Relaxed structures from a DFT study of the midpoint of the slip by 1/6[11-2] on (111) in a random fcc Al0.917Zn0.083 alloy

They can include metastable forms and reference structures, such as a clean host or a free molecule. Learned potentials proposed many of the starting structures, and made any amorphous part.

The alloy (Al66Zn6), relaxed in r2SCAN with the slip held at 50% of its length:
72
Lattice="8.457 -4.8827 0 0 9.7654 0 -0.7048 0.4069 13.932" pbc="T T T"
Al 6.327 -3.635 1.278
Al 2.134 -1.219 1.269
Zn 4.938 -1.207 1.297
Al 7.754 -1.229 1.288
Al 0.703 1.217 1.285
Al 3.519 1.212 1.29
Al 6.334 1.195 1.255
Al 2.117 3.657 1.294
Al 4.932 3.659 1.279
Al 7.751 3.661 1.274
Al 0.707 6.1 1.28
Al 3.533 6.113 1.301
Al 7.746 -2.851 3.596
Zn 4.937 -2.844 3.606
Al 3.532 -0.421 3.591
Al 6.335 -0.418 3.586
Al 2.118 2.03 3.603
Al 4.934 2.031 3.597
Al 7.746 2.029 3.583
Al 0.703 4.475 3.593
Al 3.53 4.479 3.602
Al 6.337 4.487 3.585
Al 2.121 6.917 3.593
Al 0.706 9.356 3.589
Al 3.527 -2.035 5.897
Al 6.339 -2.036 5.897
Al 2.12 0.411 5.902
Al 4.934 0.413 5.903
Al 7.749 0.409 5.902
Al 0.711 2.849 5.9
Zn 3.525 2.842 5.901
Al 6.334 2.845 5.898
Al 2.119 5.283 5.903
Al 4.931 5.282 5.902
Al 7.751 5.287 5.901
Al 0.705 7.731 5.897
Al 6.342 -3.66 8.211
Al 2.112 -1.22 8.209
Al 4.934 -1.208 8.208
Al 7.752 -1.211 8.207
Al 0.707 1.223 8.211
Al 3.529 1.224 8.21
Zn 6.343 1.221 8.206
Al 2.119 3.656 8.207
Al 4.932 3.65 8.205
Al 7.744 3.655 8.208
Al 0.699 6.102 8.213
Al 3.523 6.103 8.214
Al 4.931 -2.844 10.519
Al 7.762 -2.842 10.513
Al 0.71 -0.4 10.515
Al 3.523 -0.397 10.527
Al 6.337 -0.398 10.51
Zn 2.118 2.036 10.504
Al 4.926 2.029 10.51
Al 7.749 2.032 10.514
Al 0.706 4.471 10.523
Al 3.52 4.462 10.522
Al 6.343 4.477 10.517
Al 2.116 6.92 10.528
Al 7.757 -4.475 12.823
Al 6.35 -2.026 12.816
Al 2.114 0.422 12.815
Zn 4.923 0.399 12.814
Al 7.73 0.406 12.834
Al 0.71 2.85 12.826
Al 3.528 2.831 12.83
Al 6.336 2.842 12.819
Al 2.114 5.293 12.843
Al 4.934 5.293 12.828
Al 0.706 7.733 12.828
Al 3.535 -2.008 12.864

The alloy (Al66Zn6), relaxed in r2SCAN with the slip held at 50% of its length:
72
Lattice="8.457 -4.8827 0 0 9.7654 0 0 -0.8138 13.9315" pbc="T T T"
Zn 5.637 -1.612 1.146
Al 7.025 -4.052 1.234
Al 2.82 -1.626 1.184
Al 1.408 0.816 1.199
Al 4.24 0.793 1.187
Al 7.033 0.791 1.186
Al 5.637 3.236 1.185
Al 0.001 3.259 1.184
Al 2.833 3.254 1.194
Al 8.446 3.255 1.197
Al 1.415 5.699 1.197
Al 4.251 5.712 1.231
Al 4.251 -1.64 3.54
Al 7.026 -1.64 3.541
Al -0.001 0.809 3.592
Al 2.836 0.812 3.58
Al 5.636 0.828 3.59
Al 8.445 0.809 3.574
Al 1.406 3.248 3.573
Al 4.237 3.264 3.583
Al 7.039 3.268 3.579
Al 2.822 5.693 3.59
Zn 5.636 5.687 3.626
Al 1.414 8.133 3.574
Al 7.044 -3.253 5.886
Al 2.83 -0.81 5.88
Al 5.637 -0.809 5.88
Al 8.449 -0.818 5.882
Al 1.422 1.626 5.892
Zn 4.232 1.625 5.904
Al 7.038 1.624 5.896
Al 2.822 4.06 5.893
Al 5.633 4.061 5.898
Al 8.456 4.065 5.892
Al 1.407 6.509 5.886
Al 4.232 6.515 5.889
Al 5.64 -2.428 8.196
Al 8.455 -2.433 8.195
Al 1.416 0.001 8.201
Al 4.234 0.004 8.197
Zn 7.043 -0.003 8.195
Al 2.826 2.436 8.203
Al 5.639 2.433 8.2
Al 8.45 2.436 8.2
Al 1.399 4.88 8.193
Al 4.227 4.884 8.2
Al 7.048 4.884 8.197
Al 2.816 7.326 8.195
Al 4.227 -1.619 10.509
Al 7.042 -1.621 10.506
Al 0.008 0.817 10.509
Zn 2.826 0.816 10.502
Al 5.634 0.81 10.499
Al 8.45 0.813 10.498
Al 4.227 3.246 10.512
Al 1.415 3.25 10.511
Al 7.047 3.257 10.513
Al 2.816 5.698 10.508
Al 5.639 5.699 10.506
Al 1.412 8.145 10.509
Al 7.039 -3.246 12.817
Al 2.827 -0.808 12.807
Zn 5.636 -0.812 12.792
Al 8.448 -0.811 12.809
Al 1.412 1.629 12.81
Al 4.231 1.616 12.808
Al 7.041 1.616 12.812
Al 2.825 4.075 12.828
Al 5.638 4.071 12.828
Al 8.451 4.075 12.829
Al 1.41 6.514 12.814
Al 4.237 6.52 12.816

The alloy (Al66Zn6), relaxed in r2SCAN with the slip held at 50% of its length:
72
Lattice="8.457 -4.8827 0 0 9.7654 0 0.7048 0.4069 13.9272" pbc="T T T"
Zn 5.638 -1.625 1.163
Al 8.45 -1.626 1.186
Al 1.407 0.814 1.177
Al 4.239 0.804 1.169
Al 7.035 0.8 1.187
Al 2.823 3.258 1.185
Al 5.634 3.252 1.19
Al 8.46 3.25 1.176
Al 1.412 5.695 1.189
Al 4.237 5.704 1.193
Al 7.04 5.712 1.176
Al 2.828 8.134 1.181
Al 8.435 -3.254 3.495
Al 4.236 -0.816 3.465
Al 7.027 -0.829 3.496
Al 2.805 1.622 3.472
Al 5.631 1.637 3.523
Al 8.458 1.621 3.498
Al 1.409 4.071 3.504
Al 4.245 4.069 3.533
Al 7.065 4.075 3.464
Al 2.843 6.505 3.509
Zn 5.633 6.507 3.453
Al 1.416 8.946 3.484
Al 4.938 -2.049 5.833
Al 6.327 5.287 5.835
Al 7.771 -2.031 5.89
Al 0.703 0.405 5.87
Al 3.536 0.413 5.859
Al 6.349 0.404 5.892
Al 2.137 2.843 5.878
Al 7.732 2.849 5.867
Zn 4.942 2.851 5.911
Al 0.698 5.296 5.894
Al 3.506 5.28 5.907
Al 2.107 7.732 5.872
Al 7.752 -3.665 8.182
Al 3.526 -1.22 8.171
Al 6.342 -1.213 8.189
Al 2.12 1.22 8.187
Al 4.937 1.224 8.194
Zn 7.746 1.226 8.2
Al 0.706 3.669 8.191
Al 3.528 3.652 8.199
Al 6.344 3.66 8.178
Al 2.102 6.106 8.195
Al 4.935 6.106 8.177
Al 0.697 8.539 8.179
Al 6.344 -2.847 10.495
Al 2.121 -0.402 10.488
Al 4.933 -0.398 10.5
Al 7.744 -0.398 10.497
Al 0.713 2.036 10.492
Zn 3.529 2.034 10.497
Al 6.336 2.034 10.49
Al 2.114 4.471 10.5
Al 4.93 4.468 10.492
Al 7.754 4.474 10.496
Al 0.699 6.918 10.49
Al 3.524 6.921 10.491
Al 4.944 -2.022 12.81
Al 7.747 -2.02 12.804
Al 0.705 0.408 12.801
Al 3.53 0.41 12.797
Zn 6.341 0.41 12.797
Al 2.114 2.848 12.802
Al 4.933 2.844 12.798
Al 7.744 2.837 12.804
Al 0.694 5.292 12.804
Al 3.524 5.294 12.805
Al 6.342 5.291 12.803
Al 2.118 7.731 12.798

The alloy (Al66Zn6), relaxed in r2SCAN with the slip held at 50% of its length:
72
Lattice="8.457 -4.8827 0 0 9.7654 0 -0.7048 0.4069 13.9285" pbc="T T T"
Al 7.039 -4.055 1.18
Al 2.828 -1.628 1.173
Zn 5.64 -1.626 1.164
Al 1.408 0.812 1.169
Al 4.239 0.8 1.167
Al 7.038 0.799 1.162
Al -0.007 3.253 1.173
Al 2.823 3.253 1.166
Al 5.64 3.254 1.173
Al 1.41 5.696 1.174
Al 4.237 5.713 1.172
Al -0.003 8.135 1.17
Zn 5.637 -3.25 3.465
Al 4.242 -0.826 3.472
Al 7.035 -0.822 3.472
Al -0.007 1.627 3.486
Al 2.821 1.625 3.469
Al 5.641 1.622 3.485
Al 1.411 4.066 3.474
Al 4.234 4.075 3.47
Al 7.045 4.072 3.484
Al -0.007 6.507 3.48
Al 2.828 6.507 3.485
Al 1.409 8.949 3.478
Zn 4.222 2.437 5.732
Al 4.235 -2.438 5.789
Al 7.044 -2.435 5.782
Al 2.819 0.001 5.772
Al 5.638 0.022 5.822
Al 1.424 2.437 5.796
Al 7.024 2.428 5.825
Al 0.012 4.874 5.774
Al 2.833 4.865 5.796
Al 5.638 4.884 5.771
Al 1.405 7.32 5.79
Al -0.006 9.765 5.799
Al 3.542 1.235 8.133
Al 4.929 3.637 8.127
Al 2.116 -1.214 8.167
Al 4.936 -1.215 8.187
Al 7.744 -1.21 8.168
Al 0.717 1.228 8.181
Zn 6.345 1.215 8.218
Al 2.103 3.664 8.193
Al 7.75 3.66 8.183
Al 0.688 6.105 8.171
Al 3.521 6.099 8.175
Al 6.345 6.1 8.163
Al 4.934 -2.846 10.485
Al 7.76 -2.843 10.48
Al 0.712 -0.398 10.485
Al 3.523 -0.39 10.481
Al 6.337 -0.402 10.499
Zn 2.126 2.032 10.494
Al 4.925 2.033 10.47
Al 7.751 2.033 10.485
Al 0.704 4.469 10.487
Al 3.522 4.463 10.482
Al 6.337 4.474 10.475
Al 2.111 6.92 10.48
Al 7.749 -4.474 12.789
Al 3.534 -2.016 12.792
Al 6.335 -2.022 12.801
Al 2.122 0.412 12.788
Zn 4.928 0.413 12.79
Al 7.744 0.408 12.792
Al 0.705 2.846 12.786
Al 3.526 2.838 12.791
Al 6.336 2.838 12.785
Al 2.116 5.294 12.79
Al 4.933 5.29 12.791
Al 0.709 7.733 12.792

The alloy (Al66Zn6), relaxed in r2SCAN with the slip held at 50% of its length:
72
Lattice="8.457 -4.8827 0 0 9.7654 0 0 -0.8138 13.9308" pbc="T T T"
Al 7.036 -4.054 1.166
Al 2.824 -1.629 1.156
Zn 5.633 -1.629 1.162
Al 8.451 -1.626 1.159
Al 1.41 0.815 1.16
Al 4.236 0.801 1.152
Al 7.039 0.799 1.151
Al 2.827 3.253 1.156
Al 5.64 3.253 1.156
Al 1.413 5.696 1.152
Al 4.238 5.711 1.161
Al -0.001 8.135 1.156
Zn 5.638 -3.252 3.468
Al 8.448 -3.256 3.474
Al 1.41 -0.813 3.468
Al 4.237 -0.826 3.457
Al 7.034 -0.825 3.461
Al 2.825 1.624 3.467
Al 5.637 1.624 3.468
Al 8.453 1.622 3.462
Al 1.409 4.066 3.463
Al 4.238 4.073 3.466
Al 7.045 4.079 3.466
Al 2.829 6.508 3.467
Al 4.237 -2.443 5.767
Al 7.042 -2.441 5.775
Al 0.001 0.001 5.79
Al 2.823 0.006 5.781
Al 5.632 0.005 5.778
Al 8.451 -0.002 5.768
Al 1.413 2.44 5.779
Zn 4.233 2.433 5.76
Al 7.039 2.442 5.769
Al 2.827 4.874 5.765
Al 5.637 4.873 5.774
Al 1.409 7.325 5.767
Zn 7.039 0.821 8.044
Al 7.05 -4.07 8.097
Al 2.82 -1.644 8.071
Al 5.641 -1.61 8.099
Al 8.447 -1.609 8.094
Al 1.419 0.82 8.126
Al 4.21 0.816 8.104
Al 5.643 3.234 8.084
Al 8.448 3.241 8.093
Al 2.828 3.267 8.058
Al 1.409 5.696 8.062
Al 4.24 5.693 8.079
Al 5.657 0.813 10.445
Al 8.445 0.811 10.427
Al 4.226 -1.607 10.472
Al 7.037 -1.637 10.499
Al -0.001 0.818 10.494
Zn 2.831 0.806 10.507
Al 1.418 3.239 10.458
Al 4.225 3.239 10.454
Al 7.047 3.275 10.483
Al 2.814 5.699 10.458
Al 5.627 5.704 10.478
Al 1.417 8.151 10.461
Al 7.035 -3.24 12.803
Al 2.826 -0.814 12.781
Zn 5.634 -0.81 12.794
Al 8.453 -0.812 12.772
Al 1.413 1.628 12.784
Al 4.236 1.618 12.773
Al 7.044 1.617 12.771
Al 2.822 4.071 12.775
Al 5.634 4.073 12.781
Al 8.456 4.071 12.789
Al 1.408 6.51 12.766
Al 4.234 6.528 12.785

The alloy (Al66Zn6), relaxed in r2SCAN with the slip held at 50% of its length:
72
Lattice="8.457 -4.8827 0 0 9.7654 0 0.7048 0.4069 13.9298" pbc="T T T"
Al 8.457 -1.63 1.137
Al 1.414 0.812 1.133
Al 4.233 0.797 1.148
Al 7.041 0.797 1.147
Al 2.819 3.254 1.147
Al 8.456 3.25 1.149
Al 1.41 5.697 1.14
Al 2.825 8.141 1.134
Zn 5.635 -1.627 1.165
Al 5.641 3.256 1.155
Al 4.236 5.715 1.151
Al 7.037 5.711 1.162
Al 4.236 -0.829 3.449
Al 7.041 -0.827 3.446
Al 1.413 8.952 3.449
Al 8.453 -3.255 3.454
Al 2.823 1.626 3.456
Al 5.636 1.624 3.458
Al 8.453 1.623 3.455
Al 1.408 4.07 3.452
Al 4.234 4.075 3.456
Al 7.043 4.075 3.457
Al 2.827 6.51 3.453
Zn 5.636 6.509 3.463
Al 7.044 -2.445 5.756
Al 2.825 0.008 5.763
Al 5.64 0.005 5.762
Al 8.453 0 5.763
Al 1.415 2.444 5.766
Zn 4.229 2.437 5.758
Al 7.039 2.437 5.766
Al 2.824 4.876 5.764
Al 5.633 4.872 5.767
Al 8.456 4.882 5.763
Al 1.41 7.326 5.755
Al 4.234 7.322 5.761
Al 5.646 -1.616 8.068
Al 8.448 -1.617 8.077
Al 1.409 0.818 8.072
Al 4.239 0.821 8.065
Zn 7.043 0.814 8.07
Al 2.824 3.249 8.065
Al 5.64 3.239 8.078
Al 8.45 3.254 8.067
Al 1.403 5.698 8.061
Al 4.229 5.692 8.077
Al 7.047 5.694 8.076
Al 2.815 8.14 8.06
Zn 2.82 1.623 10.343
Al 8.473 -3.246 10.397
Al 4.219 -0.82 10.353
Al 7.039 -0.793 10.42
Al 5.633 1.612 10.416
Al 8.462 1.641 10.36
Al 4.222 4.047 10.392
Al 1.407 4.075 10.368
Al 7.047 4.066 10.393
Al 2.818 6.509 10.372
Al 5.643 6.511 10.384
Al 1.416 8.969 10.382
Al 3.531 0.422 12.722
Al 2.118 2.836 12.73
Al 4.947 -2.004 12.761
Al 7.746 -2.031 12.788
Al 0.691 0.393 12.784
Zn 6.345 0.411 12.805
Al 7.748 2.827 12.769
Al 4.945 2.855 12.794
Al 0.687 5.286 12.75
Al 3.521 5.299 12.764
Al 6.343 5.296 12.776
Al 2.115 7.734 12.757

The alloy (Al66Zn6), relaxed in r2SCAN with the slip held at 50% of its length:
72
Lattice="8.4565 -4.8824 0 0 9.7647 0 -0.7047 0.4069 13.9305" pbc="T T T"
Al 4.908 -1.233 1.244
Al 3.52 6.131 1.242
Al 6.359 -3.67 1.29
Zn 2.102 -1.212 1.33
Al 7.746 -1.233 1.281
Al 0.717 1.201 1.289
Al 3.522 1.22 1.292
Al 6.337 1.217 1.278
Al 2.113 3.664 1.276
Al 4.939 3.671 1.278
Al 7.779 3.663 1.29
Al 0.701 6.104 1.292
Al 7.761 -2.856 3.599
Al 4.931 -2.847 3.579
Zn 0.704 -0.404 3.615
Al 3.511 -0.41 3.591
Al 6.334 -0.409 3.579
Al 2.105 2.031 3.6
Al 4.93 2.036 3.593
Al 7.754 2.043 3.598
Al 0.703 4.474 3.597
Al 3.521 4.484 3.578
Al 6.356 4.475 3.595
Al 2.111 6.928 3.59
Al 7.757 -4.474 5.908
Al 6.351 -2.037 5.894
Al 2.108 0.412 5.898
Al 4.933 0.411 5.899
Al 7.753 0.4 5.896
Zn 0.7 2.843 5.905
Al 3.516 2.849 5.898
Al 6.347 2.853 5.908
Al 2.107 5.284 5.898
Al 4.932 5.29 5.893
Al 0.702 7.738 5.901
Al 3.521 7.731 5.901
Al 4.933 -1.218 8.207
Al 7.753 -1.229 8.204
Al 0.699 1.218 8.21
Al 3.523 1.224 8.212
Al 6.349 1.228 8.213
Al 2.109 3.657 8.206
Al 4.941 3.665 8.207
Zn 7.757 3.664 8.212
Al 0.699 6.109 8.212
Al 3.522 6.103 8.21
Al 6.349 6.098 8.206
Al 2.101 8.549 8.21
Zn 7.752 -2.852 10.502
Al 4.942 -2.847 10.509
Al 0.7 -0.403 10.526
Al 3.517 -0.407 10.518
Al 6.348 -0.414 10.513
Al 2.105 2.027 10.527
Al 4.936 2.036 10.52
Al 7.759 2.039 10.525
Al 0.7 4.464 10.514
Al 3.527 4.475 10.514
Al 6.35 4.482 10.511
Al 2.113 6.921 10.52
Al 7.74 -4.466 12.816
Zn 3.533 -2.037 12.78
Al 6.33 -2.037 12.824
Al 4.934 0.403 12.817
Al 7.759 0.406 12.833
Al 0.698 2.833 12.826
Al 3.525 2.842 12.832
Al 6.353 2.856 12.832
Al 2.118 5.288 12.815
Al 4.926 5.303 12.827
Al 2.114 0.381 12.867
Al 0.727 7.743 12.865

The alloy (Al66Zn6), relaxed in r2SCAN with the slip held at 50% of its length:
72
Lattice="8.4565 -4.8824 0 0 9.7647 0 0 -0.8137 13.931" pbc="T T T"
Al 7.05 -4.069 1.196
Zn 2.805 -1.624 1.178
Al 5.625 -1.63 1.174
Al 1.419 0.814 1.185
Al 4.217 0.798 1.206
Al 7.049 0.811 1.196
Al 0.003 3.25 1.181
Al 2.823 3.255 1.19
Al 5.639 3.256 1.202
Al 1.416 5.691 1.188
Al 4.212 5.724 1.197
Al 0.027 8.132 1.22
Al 4.2 -1.624 3.543
Al 7.045 -1.626 3.564
Al 0.013 0.801 3.577
Al 2.806 0.821 3.592
Al 5.636 0.814 3.579
Al 1.406 3.251 3.581
Al 4.225 3.251 3.584
Al 7.056 3.257 3.588
Al 0.013 5.715 3.573
Al 2.809 5.694 3.591
Al 5.634 5.697 3.579
Zn 1.421 8.142 3.593
Al 7.061 -3.259 5.885
Al 2.811 -0.808 5.88
Al 5.634 -0.814 5.879
Zn 1.406 1.625 5.903
Al 4.219 1.626 5.892
Al 7.051 1.629 5.893
Al 0.003 4.065 5.884
Al 2.809 4.063 5.894
Al 5.637 4.069 5.89
Al 1.405 6.519 5.897
Al 4.225 6.514 5.888
Al 0.009 8.955 5.897
Al 5.638 -2.441 8.192
Al 1.404 -0.002 8.196
Al 4.228 0.002 8.198
Al 7.051 0.004 8.194
Al 0.003 2.434 8.2
Al 2.815 2.44 8.196
Al 5.647 2.445 8.198
Al 1.401 4.887 8.2
Al 4.227 4.884 8.196
Al 7.058 4.878 8.202
Zn 0 7.324 8.2
Al 2.807 7.329 8.198
Al 4.227 -1.631 10.509
Al 7.051 -1.635 10.504
Zn 0.005 0.81 10.506
Al 2.812 0.811 10.504
Al 5.637 0.814 10.509
Al 1.406 3.25 10.506
Al 4.231 3.255 10.505
Al 7.054 3.261 10.508
Al 0 5.7 10.505
Al 2.822 5.698 10.51
Al 5.646 5.694 10.504
Al 1.404 8.14 10.504
Al 7.041 -3.259 12.805
Al 2.827 -0.828 12.816
Al 5.634 -0.819 12.814
Al 1.411 1.622 12.803
Al 4.23 1.625 12.817
Al 7.055 1.63 12.823
Al 0.002 4.07 12.813
Al 2.824 4.073 12.811
Al 5.631 4.079 12.822
Al 1.423 6.511 12.821
Zn 4.223 6.509 12.8
Al 0.002 8.949 12.81

The alloy (Al66Zn6), relaxed in r2SCAN with the slip held at 50% of its length:
72
Lattice="8.4565 -4.8824 0 0 9.7647 0 0.7047 0.4069 13.9289" pbc="T T T"
Al 5.618 -1.624 1.176
Al 8.458 -1.628 1.181
Al 1.422 0.801 1.179
Al 4.223 0.811 1.193
Al 7.047 0.814 1.187
Al 2.818 3.251 1.194
Al 5.642 3.253 1.178
Al 8.474 3.252 1.18
Al 1.412 5.695 1.19
Al 4.221 5.713 1.165
Al 7.045 5.694 1.172
Zn 2.82 8.14 1.162
Al 8.445 -3.261 3.463
Al 4.195 -0.811 3.496
Al 7.04 -0.807 3.493
Al 2.803 1.629 3.535
Al 5.635 1.628 3.5
Al 8.468 1.641 3.507
Al 1.418 4.059 3.527
Al 4.247 4.073 3.473
Al 7.068 4.062 3.488
Al 2.819 6.516 3.469
Al 5.632 6.513 3.481
Zn 1.405 8.951 3.452
Al 0.721 0.403 5.841
Al 2.1 7.748 5.837
Al 4.93 -2.038 5.873
Al 7.774 -2.04 5.864
Al 3.534 0.412 5.903
Al 6.344 0.407 5.885
Zn 2.117 2.845 5.914
Al 4.915 2.851 5.874
Al 7.738 2.85 5.897
Al 0.7 5.294 5.888
Al 3.508 5.28 5.859
Al 6.345 5.288 5.864
Al 7.765 -3.671 8.178
Al 3.509 -1.222 8.188
Al 6.345 -1.223 8.18
Al 2.103 1.215 8.191
Al 4.933 1.225 8.196
Al 7.754 1.227 8.196
Al 0.707 3.654 8.192
Al 3.52 3.665 8.184
Al 6.347 3.667 8.189
Al 2.109 6.116 8.18
Al 4.935 6.102 8.181
Zn 0.707 8.548 8.186
Al 6.354 -2.849 10.49
Al 2.109 -0.405 10.494
Al 4.933 -0.412 10.495
Al 7.755 -0.415 10.493
Zn 0.708 2.032 10.499
Al 3.513 2.034 10.494
Al 6.341 2.035 10.501
Al 2.109 4.472 10.49
Al 4.934 4.476 10.493
Al 7.759 4.481 10.49
Al 0.707 6.92 10.493
Al 3.529 6.917 10.5
Zn 4.935 -2.033 12.793
Al 7.743 -2.036 12.8
Al 0.709 0.407 12.798
Al 3.533 0.392 12.807
Al 6.339 0.4 12.803
Al 2.114 2.844 12.8
Al 4.931 2.845 12.807
Al 7.757 2.849 12.801
Al 0.704 5.292 12.804
Al 3.526 5.293 12.803
Al 6.339 5.296 12.799
Al 2.129 7.73 12.81

The alloy (Al66Zn6), relaxed in r2SCAN with the slip held at 50% of its length:
72
Lattice="8.4565 -4.8824 0 0 9.7647 0 -0.7047 0.4069 13.9298" pbc="T T T"
Zn 2.822 -1.624 1.164
Al 5.62 -1.628 1.165
Al 1.417 0.801 1.174
Al 4.227 0.809 1.17
Al 7.046 0.81 1.174
Al -0.002 3.247 1.17
Al 2.818 3.255 1.167
Al 5.64 3.254 1.17
Al 1.412 5.702 1.168
Al 4.221 5.713 1.16
Al 7.048 5.693 1.171
Al 0.017 8.138 1.175
Al 5.637 -3.249 3.476
Zn 1.408 -0.809 3.463
Al 4.211 -0.81 3.472
Al 7.044 -0.816 3.482
Al 0.005 1.616 3.484
Al 2.815 1.621 3.476
Al 5.639 1.628 3.491
Al 1.407 4.066 3.472
Al 4.227 4.07 3.468
Al 7.058 4.066 3.486
Al 0 6.515 3.484
Al 2.812 6.529 3.454
Zn 1.41 2.427 5.75
Al 4.227 -2.428 5.779
Al 7.063 -2.446 5.802
Al 2.802 0.013 5.785
Al 5.638 0.006 5.799
Al 4.213 2.441 5.796
Al 7.055 2.451 5.829
Al 0.01 4.867 5.798
Al 2.816 4.885 5.763
Al 5.621 4.892 5.774
Al 1.422 7.328 5.758
Al -0.009 9.748 5.811
Al 2.104 3.657 8.131
Al 4.93 -1.233 8.178
Al 7.737 -1.223 8.198
Al 0.712 1.238 8.152
Al 3.537 1.211 8.186
Al 6.343 1.221 8.194
Al 4.949 3.663 8.164
Zn 7.749 3.673 8.213
Al 0.694 6.121 8.162
Al 3.523 6.1 8.159
Al 6.359 6.088 8.173
Al 2.098 8.55 8.158
Al 4.941 -2.852 10.483
Zn 7.757 -2.855 10.497
Al 0.703 -0.399 10.478
Al 3.521 -0.415 10.49
Al 6.346 -0.418 10.491
Al 2.106 2.034 10.475
Al 4.932 2.035 10.49
Al 7.756 2.039 10.489
Al 0.704 4.472 10.478
Al 3.522 4.475 10.466
Al 6.346 4.483 10.487
Al 2.117 6.921 10.482
Al 7.755 -4.477 12.788
Zn 3.521 -2.032 12.788
Al 6.334 -2.04 12.79
Al 2.121 0.393 12.799
Al 4.93 0.397 12.789
Al 7.754 0.406 12.793
Al 0.705 2.841 12.789
Al 3.523 2.848 12.788
Al 6.349 2.849 12.794
Al 2.12 5.296 12.782
Al 4.925 5.297 12.79
Al 0.721 7.736 12.795

The alloy (Al66Zn6), relaxed in r2SCAN with the slip held at 50% of its length:
72
Lattice="8.4565 -4.8824 0 0 9.7647 0 0 -0.8137 13.9275" pbc="T T T"
Al 4.221 5.711 1.148
Al 7.047 -4.07 1.155
Zn 2.816 -1.628 1.164
Al 5.619 -1.626 1.156
Al 1.417 0.798 1.161
Al 4.224 0.806 1.155
Al 7.047 0.813 1.154
Al 0 3.251 1.162
Al 2.821 3.256 1.159
Al 5.642 3.256 1.159
Al 1.414 5.701 1.155
Al 0.018 8.138 1.166
Al 5.638 -3.255 3.466
Zn 1.407 -0.807 3.466
Al 4.208 -0.813 3.464
Al 7.043 -0.813 3.466
Al 0.008 1.62 3.466
Al 2.81 1.623 3.469
Al 5.634 1.624 3.464
Al 1.411 4.067 3.471
Al 4.229 4.072 3.467
Al 7.059 4.069 3.472
Al 0.004 6.517 3.464
Al 2.813 6.523 3.456
Al 4.226 -2.44 5.771
Al 7.059 -2.446 5.774
Al 0.005 0.007 5.786
Al 2.804 0.009 5.775
Al 5.637 0.004 5.777
Zn 1.406 2.43 5.762
Al 4.217 2.439 5.771
Al 7.049 2.441 5.771
Al 0.006 4.88 5.769
Al 2.811 4.878 5.776
Al 5.642 4.886 5.781
Al 1.408 7.331 5.758
Zn 0.003 8.133 8.038
Al 7.071 -4.078 8.129
Al 2.813 -1.627 8.07
Al 5.643 -1.627 8.081
Al 1.388 0.805 8.123
Al 4.222 0.815 8.09
Al 7.054 0.829 8.085
Al 2.806 3.248 8.075
Al 0.004 3.266 8.063
Al 5.64 3.256 8.073
Al 1.404 5.708 8.088
Al 4.23 5.693 8.093
Al 7.07 3.268 10.431
Al 1.39 8.148 10.434
Al 4.221 -1.631 10.467
Al 7.055 -1.648 10.46
Zn 0.007 0.818 10.524
Al 2.818 0.815 10.484
Al 5.643 0.816 10.466
Al 1.405 3.24 10.46
Al 4.232 3.26 10.457
Al 0.001 5.681 10.482
Al 2.815 5.703 10.474
Al 5.637 5.697 10.485
Al 7.039 -3.256 12.786
Al 2.822 -0.831 12.783
Al 5.636 -0.823 12.771
Al 1.41 1.625 12.787
Al 4.23 1.627 12.778
Al 7.053 1.632 12.776
Al 0.002 4.066 12.781
Al 2.823 4.074 12.769
Al 5.636 4.073 12.772
Al 1.422 6.516 12.784
Zn 4.224 6.513 12.79
Al 0.003 8.946 12.771

The alloy (Al66Zn6), relaxed in r2SCAN with the slip held at 50% of its length:
72
Lattice="8.4565 -4.8824 0 0 9.7647 0 0.7047 0.4069 13.9263" pbc="T T T"
Al 5.627 -1.631 1.136
Al 8.452 -1.629 1.144
Al 4.227 0.804 1.149
Al 7.048 0.811 1.141
Al 8.474 3.259 1.143
Al 1.412 5.703 1.143
Al 7.051 5.698 1.139
Al 1.413 0.8 1.16
Al 2.82 3.257 1.152
Al 5.64 3.25 1.154
Al 4.218 5.71 1.153
Zn 2.816 8.138 1.167
Al 4.212 -0.816 3.446
Al 8.461 -3.257 3.459
Al 7.043 -0.811 3.451
Al 2.813 1.623 3.459
Al 5.635 1.624 3.458
Al 8.46 1.637 3.453
Al 1.41 4.068 3.454
Al 4.227 4.068 3.456
Al 7.061 4.07 3.452
Al 2.809 6.521 3.452
Al 5.637 6.511 3.453
Zn 1.408 8.954 3.459
Al 7.056 -2.443 5.764
Al 2.811 0.004 5.756
Al 5.635 0.002 5.765
Al 8.461 -0.002 5.756
Zn 1.407 2.437 5.759
Al 4.22 2.438 5.768
Al 7.049 2.447 5.766
Al 2.813 4.876 5.764
Al 5.638 4.88 5.76
Al 8.46 4.887 5.766
Al 1.406 7.335 5.759
Al 4.227 7.323 5.761
Al 5.634 -1.628 8.079
Al 8.463 -1.636 8.057
Al 1.404 0.812 8.062
Al 4.226 0.812 8.085
Al 7.051 0.825 8.061
Al 2.817 3.25 8.069
Al 5.646 3.259 8.077
Zn 8.455 3.263 8.056
Al 1.403 5.698 8.065
Al 4.231 5.695 8.074
Al 7.048 5.694 8.078
Al 2.813 8.141 8.067
Zn 8.45 -3.261 10.345
Al 7.065 -0.803 10.349
Al 4.238 -0.825 10.422
Al 2.807 1.62 10.396
Al 5.64 1.634 10.384
Al 8.454 1.636 10.362
Al 1.402 4.047 10.378
Al 4.231 4.069 10.386
Al 7.056 4.087 10.389
Al 2.806 6.496 10.365
Al 5.648 6.523 10.421
Al 1.409 8.945 10.364
Al 7.743 -2.048 12.723
Al 0.7 0.418 12.733
Al 6.335 0.383 12.747
Zn 4.938 -2.032 12.802
Al 3.522 0.399 12.79
Al 4.934 2.84 12.771
Al 7.757 2.844 12.757
Al 2.126 2.858 12.784
Al 0.704 5.291 12.751
Al 3.533 5.308 12.761
Al 6.328 5.277 12.792
Al 2.137 7.74 12.76
